Relaxed crystal structures

KBF4 (P-421c), relaxed in r2SCAN:
{"group": "P-42_1c", "cell": {"a": 5.056, "c": 6.734}, "sites": [["K", "2b", 0, 0, 0.5], ["B", "2a", 0, 0, 0], ["F", "8e", 0.2177, 0.0611, 0.1205]]}

LiBF4 (Pmn21), relaxed in PBEsol:
{"group": "Pmn2_1", "cell": {"a": 5.804, "b": 4.607, "c": 4.519}, "sites": [["Li", "2a", 0, 0.0814, 0], ["B", "2a", 0, 0.6729, 0.5728], ["F", "2a", 0, 0.6988, 0.2662], ["F", "2a", 0, 0.3861, 0.667], ["F", "4b", 0.1959, 0.8195, 0.6903]]}

KScF4 (Cmcm), relaxed in PBEsol:
{"group": "Cmcm", "cell": {"a": 4.078, "b": 16.536, "c": 5.984}, "sites": [["K", "4c", 0, 0.3113, 0.25], ["Sc", "4c", 0, 0.0845, 0.25], ["F", "4a", 0, 0, 0], ["F", "4c", 0, 0.5819, 0.25], ["F", "8f", 0, 0.17, 0.022]]}

BeSnF4 (P21), relaxed in r2SCAN:
{"group": "P2_1", "cell": {"a": 4.877, "b": 5.226, "c": 6.807, "beta": 86.46}, "sites": [["Sn", "2a", 0.7525, 0, 0.7575], ["Be", "2a", 0.7223, 0.0395, 0.2537], ["F", "2a", 0.8456, 0.8939, 0.0732], ["F", "2a", 0.7342, 0.871, 0.4374], ["F", "2a", 0.4215, 0.1237, 0.2126], ["F", "2a", 0.8725, 0.3009, 0.2884]]}

BeSnF4 (Pmn21), relaxed in PBEsol:
{"group": "Pmn2_1", "cell": {"a": 6.952, "b": 4.793, "c": 5.194}, "sites": [["Be", "2a", 0, 0.2075, 0], ["Sn", "2a", 0, 0.7393, 0.4588], ["F", "2a", 0, 0.3393, 0.2792], ["F", "2a", 0, 0.886, 0.0627], ["F", "4b", 0.1802, 0.2919, 0.8462]]}

BeSnF4 (Pmn21), relaxed in r2SCAN:
{"group": "Pmn2_1", "cell": {"a": 6.903, "b": 4.845, "c": 5.219}, "sites": [["Be", "2a", 0, 0.218, 0], ["Sn", "2a", 0, 0.746, 0.4594], ["F", "2a", 0, 0.3612, 0.2714], ["F", "2a", 0, 0.9035, 0.0745], ["F", "4b", 0.1811, 0.2948, 0.8453]]}

BeGeF4 (Pmn21), relaxed in PBEsol:
{"group": "Pmn2_1", "cell": {"a": 6.71, "b": 4.725, "c": 5.2}, "sites": [["Be", "2a", 0, 0.2142, 0], ["Ge", "2a", 0, 0.7359, 0.4258], ["F", "2a", 0, 0.3638, 0.2751], ["F", "2a", 0, 0.8884, 0.0771], ["F", "4b", 0.1872, 0.2882, 0.8467]]}

LiSbF4 (P21), relaxed in PBEsol:
{"group": "P2_1", "cell": {"a": 4.653, "b": 5.465, "c": 7.134, "beta": 81.36}, "sites": [["Sb", "2a", 0.7926, 0.98, 0.6776], ["Li", "2a", 0.7429, 0.0373, 0.206], ["F", "2a", 0.8524, 1.0269, -0.0502], ["F", "2a", 0.8468, 0.8088, 0.3873], ["F", "2a", 0.3431, 0.1426, 0.2392], ["F", "2a", 0.8197, 0.3258, 0.343]]}

BeGeF4 (P21), relaxed in r2SCAN:
{"group": "P2_1", "cell": {"a": 4.712, "b": 5.144, "c": 6.638, "beta": 87.24}, "sites": [["Ge", "2a", 0.76, 0.968, 0.7569], ["Be", "2a", 0.7198, 0.0358, 0.2535], ["F", "2a", 0.8295, 0.888, 0.0668], ["F", "2a", 0.7462, 0.8736, 0.443], ["F", "2a", 0.4014, 0.1239, 0.2238], ["F", "2a", 0.8773, 0.3074, 0.277]]}

BeSnF4 (P21/m), relaxed in r2SCAN:
{"group": "P2_1/m", "cell": {"a": 5.138, "b": 6.902, "c": 4.899, "beta": 94.73}, "sites": [["Sn", "2e", 0.1353, 0.25, 0.2258], ["Be", "2e", 0.598, 0.25, 0.7338], ["F", "2e", 0.3248, 0.25, 0.8573], ["F", "2e", 0.5302, 0.25, 0.4169], ["F", "4f", 0.7617, 0.0709, 0.8253]]}

BeSnF4 (C2221), relaxed in r2SCAN:
{"group": "C222_1", "cell": {"a": 8.764, "b": 4.872, "c": 8.347}, "sites": [["Sn", "4b", 0, 0.9858, 0.25], ["Be", "4a", 0.3118, 0, 0], ["F", "8c", 0.2136, 0.1447, 0.127], ["F", "8c", 0.4188, 0.2164, 0.9177]]}
